Relaxed structures: Pa-3 MgTe2(100) on Fm-3m BaSe(100)

2 cells of MgTe2(100) on 5 of BaSe(100), with [01-1] along [01-3]; the film is strained by +4.9% and +4.9% in the plane and −2.8% along its normal. The learned potential PET-MAD placed the film on the substrate, for up to three pairs of terminations. DFT then relaxed up to 6 Å on each side of the interface, with the rest of the substrate held and the rest of the film rigid, and the same atoms of each slab alone.

The interface (30 Ba, 28 Mg, 30 Se and 56 Te atoms), relaxed in r2SCAN+rVV10:
144
Lattice="4.6734 9.3468 0 -9.3468 4.6734 0 0 0 56" pbc="T T F"
Se 0.002 0.005 7.217
Ba -2.334 2.34 7.24
Se -4.672 4.679 7.217
Se 0.002 4.679 7.217
Ba -7.008 7.014 7.24
Ba -2.334 7.014 7.24
Ba 2.339 7.014 7.24
Se -4.672 9.352 7.217
Se 0.002 9.352 7.217
Ba -2.334 11.687 7.24
Ba 0.003 0.005 10.469
Se -2.335 2.343 10.475
Ba -4.67 4.679 10.469
Ba 0.003 4.679 10.469
Se -7.008 7.017 10.475
Se -2.335 7.017 10.475
Se 2.338 7.017 10.475
Ba -4.67 9.352 10.469
Ba 0.003 9.352 10.469
Se -2.335 11.69 10.475
Se 0 0 13.79
Ba -2.337 2.337 13.79
Se -4.673 4.673 13.79
Se 0 4.673 13.79
Ba -7.01 7.01 13.79
Ba -2.337 7.01 13.79
Ba 2.337 7.01 13.79
Se -4.673 9.347 13.79
Se 0 9.347 13.79
Ba -2.337 11.684 13.79
Ba 0 0 17.095
Se -2.337 2.337 17.095
Ba -4.673 4.673 17.095
Ba 0 4.673 17.095
Se -7.01 7.01 17.095
Se -2.337 7.01 17.095
Se 2.337 7.01 17.095
Ba -4.673 9.347 17.095
Ba 0 9.347 17.095
Se -2.337 11.684 17.095
Ba -2.342 2.337 20.407
Se -4.674 4.656 20.425
Se -0.01 4.675 20.406
Ba -7.024 6.995 20.382
Ba -2.342 7.02 20.408
Ba 2.299 7.016 20.425
Se 4.65 9.322 20.382
Se -4.704 9.366 20.394
Se -0.016 9.371 20.425
Ba -2.353 11.686 20.406
Ba -0.05 0.028 23.641
Se -7.013 6.882 23.562
Se -2.386 7.098 23.618
Ba -4.774 9.308 23.635
Se -2.303 2.345 23.667
Ba -4.604 4.721 23.696
Ba 0.011 4.666 23.703
Se 2.252 7.027 23.746
Ba -0.028 9.348 23.74
Se -2.378 11.658 23.7
Te -3.842 12.096 26.346
Te -6.879 9.215 26.669
Te 0.293 11.373 26.678
Te -1.467 5.018 26.947
Mg -6.221 4.233 27.616
Mg -3.89 9.352 27.635
Mg -1.612 2.152 27.675
Mg 0.965 6.841 27.676
Te -3.822 6.16 27.922
Te -7.865 6.934 28.012
Te 3.336 8.529 28.087
Te -0.928 9.271 28.078
Te 0.11 5.777 30.12
Te -5.056 9.688 30.143
Te -2.755 2.66 30.204
Te -2.186 12.718 30.2
Mg -2.893 5.668 30.837
Mg -7.555 7.938 30.823
Mg -0.472 10.237 30.89
Mg -5.23 12.695 30.857
Te -0.628 1.618 31.645
Te -5.817 5.507 31.645
Te 1.193 7.844 31.645
Te -2.965 8.628 31.645
Te -1.8 5.118 33.543
Te -6.986 9.018 33.542
Te 0.024 11.354 33.542
Te -4.137 12.128 33.543
Mg -1.674 2.133 34.302
Mg -6.349 4.477 34.309
Mg 0.661 6.814 34.309
Mg -4.01 9.143 34.302
Te -3.881 6.157 35.069
Te -8.039 6.941 35.065
Te 3.129 8.493 35.069
Te -1.029 9.278 35.065
Te -2.711 2.652 36.962
Te 0.142 5.766 36.966
Te -5.048 9.662 36.962
Te -2.195 12.776 36.966
Mg -2.836 5.637 37.725
Mg -7.508 7.975 37.725
Mg -0.498 10.312 37.725
Mg -5.173 12.647 37.725
Te -0.628 1.618 38.488
Te -5.817 5.507 38.489
Te 1.193 7.844 38.489
Te -2.965 8.628 38.488
Te -1.8 5.118 40.386
Te -6.986 9.018 40.386
Te 0.024 11.354 40.386
Te -4.137 12.128 40.386
Mg -1.674 2.133 41.146
Mg -4.01 9.143 41.146
Mg -6.349 4.477 41.152
Mg 0.661 6.814 41.152
Te -3.881 6.157 41.912
Te -8.039 6.941 41.908
Te 3.129 8.493 41.912
Te -1.029 9.278 41.908
Te -2.711 2.652 43.805
Te 0.142 5.766 43.809
Te -5.048 9.662 43.805
Te -2.195 12.776 43.809
Mg -2.783 5.604 44.607
Mg -7.488 8.042 44.605
Mg -0.478 10.379 44.605
Mg -5.12 12.614 44.607
Te -0.575 1.62 45.255
Te -5.778 5.539 45.255
Te 1.232 7.875 45.255
Te -2.912 8.63 45.255
Te -1.907 5.086 47.415
Te -7.098 8.983 47.411
Te -0.088 11.32 47.411
Te -4.243 12.097 47.415
Mg -1.694 1.944 47.781
Mg -6.476 4.611 47.781
Mg 0.534 6.947 47.781
Mg -4.03 8.954 47.781
Te -4.099 6.178 48.785
Te -8.194 6.792 48.781
Te 2.912 8.515 48.785
Te -1.183 9.128 48.781

The strained slab of Pa-3 MgTe2(100) alone (28 Mg and 56 Te atoms), relaxed in r2SCAN+rVV10:
84
Lattice="4.6734 9.3468 0 -9.3468 4.6734 0 0 0 35.84" pbc="T T F"
Te -1.593 5.133 6.828
Te -6.82 9.129 6.828
Te 0.19 11.467 6.825
Te -3.93 12.143 6.828
Mg -1.651 2.368 7.84
Mg -6.189 4.297 7.841
Mg 0.822 6.633 7.841
Mg -3.987 9.378 7.841
Te -3.77 6.191 8.233
Te -7.926 6.978 8.235
Te 3.241 8.527 8.234
Te -0.915 9.316 8.233
Te -2.747 2.68 10.388
Te 0.131 5.73 10.391
Te -5.083 9.691 10.389
Te -2.206 12.74 10.391
Mg -2.883 5.679 11.037
Mg -7.524 7.923 11.038
Mg -0.514 10.26 11.037
Mg -5.219 12.689 11.037
Te -0.63 1.622 11.838
Te -5.819 5.511 11.838
Te 1.191 7.847 11.838
Te -2.967 8.632 11.838
Te -1.802 5.122 13.736
Te -6.988 9.021 13.735
Te 0.022 11.358 13.735
Te -4.138 12.132 13.736
Mg -1.675 2.137 14.495
Mg -6.351 4.481 14.502
Mg 0.659 6.817 14.502
Mg -4.012 9.147 14.495
Te -3.883 6.16 15.261
Te -8.041 6.945 15.258
Te 3.127 8.497 15.261
Te -1.031 9.282 15.258
Te -2.713 2.655 17.155
Te 0.14 5.77 17.159
Te -5.049 9.665 17.155
Te -2.197 12.78 17.159
Mg -2.838 5.641 17.918
Mg -7.51 7.979 17.917
Mg -0.499 10.316 17.917
Mg -5.175 12.651 17.918
Te -0.63 1.622 18.681
Te -5.819 5.511 18.681
Te 1.191 7.847 18.681
Te -2.967 8.632 18.681
Te -1.802 5.122 20.579
Te -6.988 9.021 20.578
Te 0.022 11.358 20.578
Te -4.138 12.132 20.579
Mg -1.675 2.137 21.338
Mg -6.351 4.481 21.345
Mg 0.659 6.817 21.345
Mg -4.012 9.147 21.338
Te -3.883 6.16 22.104
Te -8.041 6.945 22.101
Te 3.127 8.497 22.104
Te -1.031 9.282 22.101
Te -2.713 2.655 23.998
Te 0.14 5.77 24.002
Te -5.049 9.665 23.998
Te -2.197 12.78 24.002
Mg -2.785 5.608 24.8
Mg -7.49 8.046 24.798
Mg -0.479 10.383 24.798
Mg -5.122 12.618 24.8
Te -0.577 1.624 25.448
Te -5.78 5.543 25.448
Te 1.23 7.879 25.448
Te -2.913 8.634 25.448
Te -1.908 5.09 27.607
Te -7.1 8.987 27.604
Te -0.09 11.324 27.604
Te -4.245 12.1 27.607
Mg -1.695 1.947 27.973
Mg -6.477 4.614 27.973
Mg 0.533 6.951 27.973
Mg -4.032 8.958 27.973
Te -4.1 6.182 28.978
Te -8.195 6.795 28.974
Te 2.91 8.518 28.978
Te -1.185 9.132 28.974
